Relaxed structures from a DFT study of B on Si's site next to In on Si's site in Si (Fd-3m)

They can include metastable forms and reference structures, such as a clean host or a free molecule. Learned potentials proposed many of the starting structures, and made any amorphous part.

A periodic cell (BInSi254, net moment 2 μB), relaxed in r2SCAN:
256
Lattice="-10.8885 10.8885 10.8885 10.8885 -10.8885 10.8885 10.8885 10.8885 -10.8885" pbc="T T T"
Si 9.537 9.536 -9.526
Si 8.168 10.889 -8.165
Si 6.806 9.528 -6.804
Si 12.247 9.525 -6.803
Si 8.164 8.162 -5.444
Si 14.968 4.092 -4.07
Si 6.802 6.798 -4.087
Si 12.249 6.795 -4.088
Si 4.082 9.526 -4.084
Si 9.527 9.524 -4.08
Si 6.8 12.249 -4.086
Si 10.887 2.722 -2.722
Si 16.326 2.725 -2.713
Si 8.162 5.437 -2.724
Si 13.611 5.462 -2.701
Si 5.439 8.159 -2.725
Si 10.886 8.15 -2.73
Si 8.157 10.885 -2.724
Si 5.442 13.61 -2.722
Si 14.968 1.359 -1.356
Si 6.8 4.077 -1.365
Si 12.248 4.084 -1.359
Si 4.079 6.79 -1.371
Si 9.522 6.798 -1.361
Si 1.362 9.528 -1.358
Si 6.801 9.52 -1.36
Si 12.244 9.505 -1.361
Si 4.081 12.249 -1.361
Si 9.525 12.238 -1.357
Si 6.804 14.971 -1.36
Si 0.005 0.004 -0.002
Si 5.442 0.001 -0.001
Si 2.718 2.716 -0.002
Si 8.164 2.721 -0.001
Si 13.61 2.724 0.002
Si -0.001 5.443 0
Si 5.429 5.425 -0.002
Si 10.888 5.444 0.002
Si 8.13 8.128 0.002
Si 2.721 8.157 -0.005
Si 10.807 10.792 -0.023
Si -0.003 10.888 0.001
Si 5.44 10.884 -0.001
Si 2.72 13.613 -0.003
Si 8.162 13.603 0.002
Si 0 16.334 -0.001
Si 5.441 16.333 -0.001
Si 4.079 -1.358 1.36
Si 9.525 -1.361 1.361
Si 14.976 -1.361 1.359
Si 1.359 1.363 1.362
Si 6.804 1.361 1.361
Si 12.248 1.36 1.359
Si 17.695 1.361 1.362
Si 4.074 4.073 1.362
Si 9.527 4.084 1.36
Si 14.971 4.085 1.364
Si 1.36 6.803 1.362
Si 6.782 6.779 1.362
Si 12.247 6.81 1.361
Si -1.363 9.527 1.364
Si 4.08 9.522 1.359
Si 9.49 9.472 1.357
Si 6.801 12.244 1.363
Si 1.361 12.25 1.359
Si -1.362 14.971 1.36
Si 4.08 14.973 1.361
Si 1.36 17.695 1.361
Si 5.439 -2.718 2.725
Si 10.889 -2.72 2.721
Si 16.337 -2.722 2.721
Si 2.72 0.002 2.726
Si 8.165 0.001 2.723
Si 13.609 -0.001 2.72
Si -0.003 2.724 2.725
Si 5.449 2.726 2.724
Si 10.891 2.724 2.72
Si 16.333 2.722 2.722
Si 2.72 5.441 2.724
Si 13.611 5.449 2.722
Si 8.182 5.458 2.724
Si 0 8.165 2.723
Si 5.44 8.161 2.722
Si 10.938 8.208 2.731
Si 2.721 10.889 2.72
Si 8.162 10.88 2.718
Si -0.003 13.608 2.721
Si 5.439 13.61 2.722
Si 2.719 16.334 2.724
Si -0.005 19.05 2.724
Si 4.081 -4.081 4.086
Si 9.529 -4.084 4.082
Si 6.803 -1.36 4.085
Si 12.247 -1.36 4.086
Si -1.361 1.361 4.086
Si 4.085 1.363 4.086
Si 9.533 1.361 4.079
Si 14.969 1.362 4.081
Si -4.083 4.083 4.085
Si 1.36 4.082 4.087
Si 6.816 4.091 4.082
Si 12.252 4.086 4.081
Si -1.361 6.803 4.085
Si 4.081 6.803 4.084
Si 9.557 6.832 4.076
Si 1.36 9.529 4.082
Si 6.803 9.524 4.083
Si -1.364 12.246 4.082
Si 9.511 12.234 4.108
Si 4.08 12.251 4.087
Si 1.361 14.968 4.081
Si 6.803 14.969 4.084
Si -1.369 17.683 4.083
Si 8.163 -2.721 5.449
Si 13.611 -2.723 5.442
Si 0 -0.001 5.449
Si 16.329 -0.001 5.441
Si -2.72 2.721 5.449
Si 2.723 2.722 5.449
Si 8.177 2.724 5.437
Si 13.609 2.722 5.443
Si -5.445 5.444 5.444
Si 0 5.441 5.45
Si 5.448 5.446 5.444
Si 10.891 5.449 5.441
Si -2.722 8.165 5.445
Si 2.722 8.169 5.442
Si 8.176 8.169 5.44
Si -0.001 10.889 5.444
Si 5.441 10.887 5.444
Si -2.728 13.607 5.441
Si -0.003 16.325 5.441
Si 5.44 -5.441 5.45
Si 10.888 -5.433 5.457
Si 2.72 -2.719 5.452
Si 5.442 0.001 5.451
Si 10.883 0 5.45
Si 2.721 13.616 5.451
Si 8.146 13.609 5.463
Si 6.802 -4.081 6.812
Si 12.253 -4.078 6.813
Si 4.078 -1.355 6.818
Si 9.519 -1.36 6.817
Si 1.364 1.359 6.81
Si 6.821 1.361 6.795
Si 12.249 1.361 6.806
Si -1.356 4.077 6.815
Si 4.088 4.083 6.807
Si 9.533 4.086 6.801
Si 14.97 4.084 6.804
Si -4.084 6.805 6.805
Si 1.362 6.809 6.803
Si 6.812 6.808 6.802
Si 12.251 6.816 6.793
Si -1.362 9.527 6.805
Si 4.082 9.527 6.806
Si 9.558 9.532 6.774
Si -4.095 12.247 6.792
Si 1.36 12.249 6.807
Si 6.794 12.244 6.817
Si -1.365 14.967 6.802
Si 13.611 -5.466 8.148
Si 8.186 10.887 8.15
Si 8.164 -5.444 8.169
Si 5.438 -2.716 8.181
Si 10.885 -2.719 8.173
Si 2.717 0.009 8.19
Si 8.149 -0.001 8.186
Si 13.609 -0.001 8.166
Si 0.008 2.715 8.182
Si 5.468 2.724 8.152
Si 10.888 2.723 8.165
Si -2.721 5.442 8.169
Si 8.174 5.448 8.163
Si 2.725 5.451 8.164
Si 13.609 5.45 8.159
Si -5.446 8.167 8.164
Si 0 8.165 8.167
Si 5.45 8.17 8.163
Si 10.893 8.169 8.16
Si -2.729 10.888 8.159
Si 2.721 10.888 8.167
Si -5.448 13.605 8.159
Si 9.529 -9.527 9.525
Si 6.803 -6.803 9.531
Si 12.248 -6.808 9.525
Si 9.525 -4.082 9.53
Si 4.117 1.372 9.519
Si 9.527 1.362 9.528
Si 1.378 4.083 9.531
Si 6.815 4.089 9.524
Si 12.248 4.087 9.523
Si -6.808 6.807 9.524
Si -1.36 6.803 9.529
Si 4.092 6.808 9.527
Si 9.534 6.811 9.523
Si -4.086 9.528 9.525
Si 1.36 9.527 9.528
Si 6.819 9.53 9.518
Si -6.808 12.247 9.523
Si -1.366 12.25 9.523
Si 4.075 -4.053 9.562
Si 6.775 -1.353 9.561
Si 8.166 -8.166 10.889
Si 5.441 -5.438 10.892
Si 2.729 -2.674 10.949
Si 8.16 -2.72 10.892
Si 5.396 -0.005 10.946
Si 8.166 2.722 10.889
Si 2.819 2.79 10.862
Si 0.009 5.443 10.89
Si 5.484 5.478 10.889
Si -8.169 8.168 10.888
Si -2.723 8.167 10.887
Si 2.726 8.167 10.887
Si 8.185 8.181 10.886
Si -0.004 10.888 10.885
Si 5.452 10.888 10.884
Si 6.801 1.363 12.248
Si -1.366 4.086 12.244
Si 4.14 4.118 12.238
Si -4.091 6.811 12.246
Si 6.832 6.828 12.25
Si 9.523 -6.802 12.25
Si 6.793 -4.071 12.252
Si 1.366 6.807 12.251
Si 3.965 -1.241 12.407
In 1.547 1.184 12.395
Si 8.159 -5.438 13.613
Si 5.425 -2.703 13.608
Si 8.161 -0.001 13.61
Si 5.4 2.671 13.617
Si 2.73 5.44 13.601
Si 8.152 5.428 13.612
Si -2.733 5.452 13.613
Si -0.081 2.787 13.707
B 2.902 -0.186 13.806
Si 3.97 1.205 14.848
Si 1.515 -1.25 14.851
Si 4.083 -4.076 14.972
Si 6.799 -1.362 14.972
Si 1.376 4.089 14.987
Si 6.778 4.051 14.964
Si 4.085 6.803 14.969
Si 2.715 -2.707 16.314
Si 0.057 -0.015 16.287
Si 5.427 0.005 16.312
Si 2.735 2.662 16.286
Si 5.441 5.433 16.327
Si 4.082 -1.361 17.681
Si 1.36 1.36 17.684
Si -1.359 4.079 17.693
Si 4.077 4.05 17.662
Si 2.723 -0.001 19.047
Si 0.002 2.718 19.053
Si 1.363 -1.359 20.411

A periodic cell (BInSi254), relaxed in HSE06:
256
Lattice="-10.8781 10.8781 10.8781 10.8781 -10.8781 10.8781 10.8781 10.8781 -10.8781" pbc="T T T"
Si 9.517 9.519 -9.518
Si 8.157 10.879 -8.159
Si 12.234 9.516 -6.798
Si 6.799 14.955 -6.792
Si 8.141 8.157 -5.453
Si 13.596 8.158 -5.437
Si 5.443 10.88 -5.433
Si 5.438 16.284 -5.401
Si 6.793 6.796 -4.083
Si 12.23 6.799 -4.082
Si 4.078 9.519 -4.078
Si 9.493 9.518 -4.101
Si 6.807 12.235 -4.066
Si 4.079 14.935 -4.054
Si 10.84 8.159 -2.753
Si 16.317 2.725 -2.717
Si 8.151 5.436 -2.723
Si 13.591 5.437 -2.721
Si 5.438 8.158 -2.721
Si 2.718 10.878 -2.719
Si 8.173 10.877 -2.703
Si 5.44 13.583 -2.702
Si 4.076 1.359 -1.36
Si 14.958 1.362 -1.36
Si 6.793 4.076 -1.362
Si 12.23 4.077 -1.36
Si 4.079 6.791 -1.368
Si 9.51 6.794 -1.365
Si 14.935 6.806 -1.352
Si 6.798 9.517 -1.359
Si 12.185 9.514 -1.4
Si 4.077 12.23 -1.35
Si 13.445 8.104 -0.055
Si -0.001 0.001 0.001
Si 2.718 2.72 0.001
Si 8.141 2.705 -0.002
Si 13.596 2.721 -0.001
Si 5.438 5.437 -0.001
Si 10.84 5.406 0.001
Si 2.717 8.153 -0.006
Si 8.155 8.155 -0.003
Si 5.439 10.874 0.004
Si 2.718 13.604 -0.004
Si 8.161 13.593 0.002
Si 0.014 16.335 -0.002
Si 4.082 -1.363 1.362
Si 9.517 -1.359 1.361
Si 14.96 -1.358 1.356
Si 1.361 1.358 1.361
Si 6.789 1.352 1.362
Si 12.234 1.361 1.357
Si 17.677 1.362 1.359
Si -1.358 4.077 1.362
Si 4.078 4.08 1.361
Si 9.493 4.057 1.36
Si 14.953 4.08 1.364
Si 1.357 6.798 1.359
Si 6.798 6.799 1.359
Si 12.185 6.759 1.355
Si -1.361 9.523 1.364
Si 4.077 9.515 1.356
Si 9.517 9.514 1.356
Si 1.358 12.241 1.357
Si 6.798 12.237 1.362
Si -1.338 14.982 1.36
Si 4.078 14.958 1.361
Si 1.367 17.687 1.362
Si 10.878 -2.718 2.72
Si 2.721 -0.002 2.722
Si 8.157 0 2.721
Si 13.6 0.003 2.717
Si 0.001 2.718 2.721
Si 5.443 2.726 2.721
Si 10.877 2.72 2.719
Si 16.317 2.721 2.721
Si -2.718 5.437 2.726
Si 2.718 5.44 2.719
Si 13.597 5.448 2.719
Si 8.173 5.455 2.719
Si -0.002 8.158 2.721
Si 5.439 8.163 2.715
Si 10.911 8.203 2.718
Si 2.716 10.876 2.717
Si 8.159 10.875 2.716
Si -0.001 13.599 2.719
Si 5.437 13.598 2.72
Si 2.719 16.318 2.721
Si -0.006 19.033 2.721
Si 4.08 -4.08 4.081
Si 9.518 -4.081 4.08
Si 14.954 -4.079 4.079
Si 6.799 -1.36 4.081
Si 12.239 -1.359 4.078
Si 17.667 -1.358 4.072
Si -1.36 1.359 4.081
Si 4.081 1.363 4.08
Si 9.519 1.361 4.079
Si 14.959 1.361 4.083
Si 1.36 4.079 4.08
Si 6.807 4.093 4.077
Si 12.24 4.083 4.077
Si -1.358 6.799 4.087
Si 4.077 6.809 4.072
Si 9.544 6.827 4.074
Si 14.962 6.759 4.132
Si -4.04 9.514 4.132
Si 1.358 9.516 4.083
Si 6.798 9.521 4.079
Si -1.364 12.236 4.077
Si 4.078 12.236 4.078
Si 1.358 14.957 4.079
Si -1.374 17.668 4.077
Si 5.439 -5.436 5.445
Si 8.155 -2.72 5.445
Si 13.597 -2.718 5.439
Si -0.001 0 5.44
Si 5.439 0.002 5.441
Si 10.879 0.002 5.438
Si -2.717 2.717 5.445
Si 2.719 2.721 5.44
Si 8.161 2.725 5.436
Si 13.597 2.72 5.44
Si 0.002 5.436 5.445
Si 10.882 5.448 5.435
Si 5.44 5.457 5.425
Si 2.718 8.155 5.445
Si 8.161 8.16 5.434
Si -0.001 10.878 5.44
Si 5.437 10.879 5.439
Si -2.729 13.593 5.435
Si 2.717 13.596 5.438
Si -0.006 16.314 5.436
Si -2.687 8.159 5.477
Si 9.518 -6.799 6.799
Si 6.791 -4.071 6.811
Si 12.237 -4.081 6.798
Si 4.075 -1.355 6.8
Si 9.52 -1.358 6.797
Si 1.362 1.357 6.803
Si 6.799 1.367 6.796
Si 12.238 1.361 6.798
Si -1.356 4.075 6.806
Si 4.079 4.104 6.777
Si 9.522 4.087 6.795
Si -4.075 6.794 6.806
Si 1.362 6.79 6.812
Si 6.801 6.804 6.795
Si 12.243 6.827 6.772
Si -6.795 9.514 6.799
Si -1.338 9.518 6.824
Si 4.078 9.519 6.8
Si 9.535 9.513 6.782
Si -4.108 12.233 6.772
Si 1.358 12.237 6.798
Si 6.8 12.239 6.798
Si -1.367 14.954 6.795
Si 4.077 14.956 6.797
Si 13.595 -5.451 8.146
Si 5.438 2.758 8.126
Si 13.598 5.455 8.144
Si -2.736 10.877 8.144
Si 8.17 10.881 8.146
Si 8.154 -5.434 8.163
Si 5.425 -2.706 8.176
Si 10.872 -2.72 8.161
Si 2.719 0 8.167
Si 8.16 0.006 8.157
Si 0.004 2.715 8.168
Si 10.88 2.725 8.156
Si -2.716 5.435 8.166
Si 2.72 5.424 8.175
Si 8.162 5.446 8.155
Si -5.436 8.155 8.162
Si 0.014 8.157 8.176
Si 5.44 8.16 8.157
Si 10.883 8.16 8.156
Si -8.156 10.875 8.158
Si 2.719 10.879 8.16
Si -5.441 13.593 8.156
Si -0.006 13.595 8.156
Si 9.518 -9.517 9.517
Si 6.791 -6.787 9.526
Si 12.237 -6.799 9.517
Si 9.506 -4.071 9.526
Si 12.236 -1.36 9.518
Si 6.791 -1.338 9.526
Si -1.334 1.355 9.547
Si 4.084 1.412 9.478
Si 9.521 1.367 9.518
Si -4.077 4.076 9.524
Si 1.364 4.053 9.547
Si 6.804 4.087 9.513
Si 12.24 4.093 9.51
Si -6.798 6.799 9.519
Si -1.357 6.796 9.524
Si 4.08 6.799 9.519
Si 9.522 6.804 9.516
Si -9.518 9.521 9.518
Si -4.08 9.517 9.519
Si 1.367 9.52 9.528
Si 6.806 9.518 9.511
Si -1.374 12.235 9.51
Si 5.493 0.152 10.823
Si 8.155 -8.153 10.878
Si 5.425 -5.421 10.892
Si 10.872 -5.436 10.878
Si 8.14 -2.706 10.892
Si 0.033 -0.002 10.922
Si 10.876 0.002 10.878
Si 2.721 2.686 10.922
Si 8.191 2.758 10.879
Si -5.439 5.437 10.879
Si 0.004 5.436 10.88
Si 5.442 5.442 10.875
Si -8.155 8.163 10.878
Si -2.718 8.158 10.879
Si 2.723 8.159 10.883
Si 8.16 8.16 10.877
Si -5.444 10.874 10.878
Si -0.006 10.88 10.874
Si 5.444 10.881 10.873
Si 6.838 1.412 12.233
Si -1.343 4.062 12.233
Si 4.083 4.08 12.234
Si -4.072 6.791 12.238
Si 1.36 6.799 12.241
Si 6.798 6.799 12.237
Si 6.791 -4.072 12.26
In 4.027 -1.307 12.29
Si 1.487 1.232 12.357
Si 8.15 0 13.597
Si 0.023 2.697 13.598
Si 5.395 2.686 13.596
Si -2.708 5.427 13.6
Si 2.722 5.438 13.595
Si 8.142 5.424 13.597
Si -5.434 8.153 13.6
Si 5.434 8.159 13.594
Si 5.493 -2.774 13.75
B 2.454 0.265 13.863
Si 1.487 -1.241 14.83
Si 3.96 1.232 14.83
Si -1.351 1.353 14.951
Si -4.078 4.079 14.958
Si 1.366 4.07 14.951
Si 6.77 4.053 14.952
Si 2.721 -2.676 16.284
Si 0.022 0 16.295
Si 5.395 -0.002 16.284
Si -2.717 2.719 16.317
Si 2.719 2.697 16.294
Si 0 5.437 16.317
Si 5.437 5.436 16.312
Si 1.366 1.353 17.668
Si 4.084 4.062 17.66
Si 0 2.719 19.034

A periodic cell (BInSi254, charge -1, net moment 1 μB), relaxed in HSE06:
256
Lattice="-10.8781 10.8781 10.8781 10.8781 -10.8781 10.8781 10.8781 10.8781 -10.8781" pbc="T T T"
Si 9.517 9.519 -9.519
Si 8.157 10.879 -8.159
Si 12.234 9.516 -6.797
Si 8.142 8.157 -5.451
Si 5.443 10.88 -5.433
Si 5.435 16.29 -5.408
Si 6.792 6.794 -4.084
Si 12.231 6.798 -4.079
Si 4.078 9.518 -4.079
Si 9.496 9.517 -4.097
Si 6.809 12.235 -4.065
Si 4.08 14.939 -4.058
Si 16.317 2.725 -2.717
Si 8.153 5.437 -2.722
Si 13.596 5.437 -2.721
Si 5.439 8.158 -2.72
Si 10.847 8.162 -2.746
Si 2.718 10.878 -2.719
Si 8.176 10.879 -2.701
Si 5.44 13.585 -2.704
Si 14.957 1.363 -1.36
Si 6.792 4.074 -1.364
Si 12.231 4.079 -1.361
Si 4.078 6.794 -1.364
Si 9.513 6.795 -1.364
Si 14.934 6.807 -1.351
Si 6.801 9.517 -1.358
Si 12.196 9.506 -1.386
Si 4.078 12.23 -1.35
Si 0 0 -0.001
Si 16.32 0.002 -0.003
Si 2.719 2.719 -0.001
Si 8.142 2.707 -0.001
Si 13.596 2.723 0
Si 5.439 5.438 -0.001
Si 10.847 5.412 0.003
Si 13.487 8.117 -0.041
Si 2.717 8.155 -0.003
Si 8.161 8.159 0
Si 5.441 10.875 0.005
Si 2.717 13.604 -0.004
Si 0.012 16.333 -0.001
Si 12.196 6.773 1.348
Si 4.081 -1.362 1.361
Si 9.517 -1.36 1.36
Si 14.959 -1.359 1.358
Si 1.362 1.358 1.36
Si 6.789 1.352 1.36
Si 12.234 1.362 1.357
Si 17.676 1.363 1.36
Si -1.358 4.077 1.363
Si 4.078 4.08 1.359
Si 9.496 4.061 1.358
Si 14.953 4.084 1.364
Si 1.356 6.799 1.36
Si 6.801 6.8 1.358
Si -1.366 9.522 1.364
Si 4.078 9.516 1.358
Si 9.528 9.516 1.358
Si 1.357 12.241 1.357
Si 6.803 12.236 1.364
Si -1.342 14.979 1.359
Si 4.079 14.958 1.36
Si 1.367 17.686 1.361
Si 5.442 -2.723 2.721
Si 10.878 -2.721 2.72
Si 2.721 -0.002 2.722
Si 8.157 0 2.721
Si 13.599 0.002 2.718
Si 0.002 2.717 2.72
Si 5.443 2.726 2.721
Si 10.877 2.722 2.72
Si 16.317 2.723 2.721
Si -2.719 5.437 2.72
Si 2.718 5.44 2.719
Si 8.175 5.457 2.721
Si 13.599 5.455 2.718
Si -0.004 8.159 2.721
Si 5.441 8.164 2.716
Si 10.927 8.208 2.724
Si 2.717 10.876 2.718
Si 8.168 10.877 2.719
Si -0.003 13.598 2.72
Si 5.44 13.598 2.72
Si 2.719 16.318 2.721
Si -0.007 19.032 2.721
Si 4.079 -4.079 4.082
Si 9.517 -4.081 4.082
Si 6.798 -1.36 4.082
Si 12.24 -1.36 4.077
Si 17.667 -1.359 4.072
Si -1.359 1.359 4.082
Si 4.081 1.363 4.081
Si 9.519 1.362 4.078
Si 14.96 1.362 4.083
Si -4.079 4.079 4.086
Si 1.36 4.078 4.081
Si 6.808 4.093 4.077
Si 12.242 4.088 4.075
Si -1.36 6.798 4.086
Si 4.078 6.808 4.072
Si 9.55 6.833 4.071
Si 14.969 6.772 4.121
Si -4.054 9.506 4.121
Si 1.357 9.516 4.082
Si 6.803 9.522 4.078
Si -1.369 12.233 4.075
Si 4.079 12.236 4.077
Si 1.357 14.956 4.079
Si -1.374 17.667 4.077
Si 5.439 -5.437 5.444
Si 2.718 -2.72 5.443
Si 8.156 -2.72 5.444
Si 13.597 -2.721 5.439
Si -0.001 0 5.442
Si 5.439 0.001 5.443
Si 10.88 0 5.437
Si -2.717 2.718 5.444
Si 2.719 2.72 5.442
Si 8.161 2.725 5.438
Si 13.597 2.722 5.439
Si 0.001 5.437 5.444
Si 5.44 5.455 5.427
Si 10.883 5.45 5.434
Si 2.717 8.154 5.445
Si 8.165 8.162 5.435
Si -0.004 10.878 5.439
Si 5.44 10.879 5.439
Si -2.732 13.593 5.434
Si 2.719 13.595 5.437
Si -0.006 16.315 5.438
Si -2.693 8.162 5.47
Si 9.517 -6.797 6.8
Si 6.79 -4.071 6.811
Si 12.235 -4.081 6.799
Si 4.075 -1.356 6.804
Si 9.52 -1.356 6.796
Si 1.364 1.355 6.807
Si 6.799 1.367 6.799
Si 12.238 1.362 6.797
Si -1.355 4.075 6.807
Si 4.08 4.101 6.781
Si 9.523 4.088 6.794
Si -4.076 6.794 6.804
Si 1.362 6.789 6.813
Si 6.803 6.805 6.794
Si 12.246 6.833 6.767
Si -1.342 9.517 6.82
Si 4.079 9.519 6.799
Si 9.532 9.522 6.785
Si -4.114 12.229 6.766
Si 1.357 12.237 6.797
Si 6.8 12.241 6.8
Si -1.369 14.953 6.794
Si 4.076 14.955 6.796
Si 5.435 2.75 8.132
Si 13.596 5.457 8.141
Si -2.739 10.879 8.141
Si 8.154 -5.435 8.162
Si 13.597 -5.447 8.151
Si 5.428 -2.709 8.176
Si 10.873 -2.72 8.161
Si 2.721 -0.002 8.175
Si 8.16 0.001 8.157
Si 0.005 2.714 8.17
Si 10.879 2.725 8.156
Si -2.717 5.437 8.164
Si 2.718 5.422 8.177
Si 8.161 5.445 8.156
Si -5.44 8.159 8.155
Si 0.012 8.157 8.174
Si 5.439 8.158 8.158
Si 10.881 8.162 8.152
Si 2.719 10.879 8.16
Si 8.166 10.879 8.151
Si -5.443 13.594 8.152
Si -0.006 13.596 8.156
Si 9.517 -9.516 9.517
Si 6.79 -6.787 9.527
Si 12.235 -6.798 9.517
Si 9.506 -4.071 9.527
Si 12.234 -1.36 9.519
Si 6.79 -1.337 9.527
Si 4.091 1.402 9.492
Si 9.518 1.367 9.517
Si -4.075 4.074 9.525
Si 6.803 4.085 9.514
Si 12.24 4.093 9.509
Si -6.798 6.8 9.516
Si -1.355 6.794 9.524
Si 4.08 6.796 9.52
Si 9.523 6.805 9.514
Si -4.081 9.517 9.516
Si 1.367 9.519 9.528
Si 6.803 9.519 9.514
Si -6.803 12.236 9.514
Si -1.374 12.235 9.508
Si -1.328 1.351 9.552
Si 1.368 4.047 9.553
Si 5.48 0.11 10.837
Si 8.156 -8.154 10.878
Si 5.428 -5.421 10.888
Si 10.873 -5.437 10.877
Si 8.14 -2.709 10.888
Si 0.049 0.004 10.928
Si 10.874 0.001 10.878
Si -2.713 2.716 10.882
Si 2.715 2.67 10.928
Si 8.185 2.75 10.882
Si -5.439 5.438 10.878
Si 0.003 5.432 10.882
Si 5.438 5.436 10.878
Si -8.156 8.163 10.876
Si -2.719 8.158 10.878
Si 2.722 8.156 10.883
Si 8.159 8.158 10.877
Si -5.444 10.875 10.876
Si -0.007 10.88 10.874
Si 6.824 1.402 12.226
Si -1.346 4.065 12.242
Si 4.081 4.07 12.235
Si -4.075 6.794 12.239
Si 1.361 6.794 12.242
Si 6.797 6.796 12.236
Si 6.79 -4.071 12.261
In 3.939 -1.22 12.378
Si 1.483 1.236 12.385
Si 8.142 -0.001 13.596
Si 0.025 2.694 13.587
Si 5.388 2.67 13.602
Si -2.712 5.431 13.598
Si 2.72 5.43 13.597
Si 8.14 5.422 13.599
Si 5.434 8.156 13.595
Si 5.479 -2.761 13.708
B 2.52 0.198 13.796
Si 1.483 -1.213 14.834
Si 3.931 1.236 14.834
Si 6.764 4.047 14.949
Si -1.347 1.359 14.957
Si -4.078 4.08 14.96
Si 1.36 4.066 14.957
Si 4.075 6.794 14.956
Si 2.715 -2.67 16.268
Si 0.024 -0.011 16.293
Si 5.388 0.004 16.268
Si -2.716 2.718 16.316
Si 2.73 2.695 16.293
Si 0.001 5.435 16.315
Si 5.435 5.432 16.314
Si 4.081 -1.362 17.667
Si 1.36 1.359 17.664
Si 4.075 4.065 17.663
Si 2.72 -0.001 19.027
Si 0.001 2.718 19.033
Si 1.361 -1.356 20.392
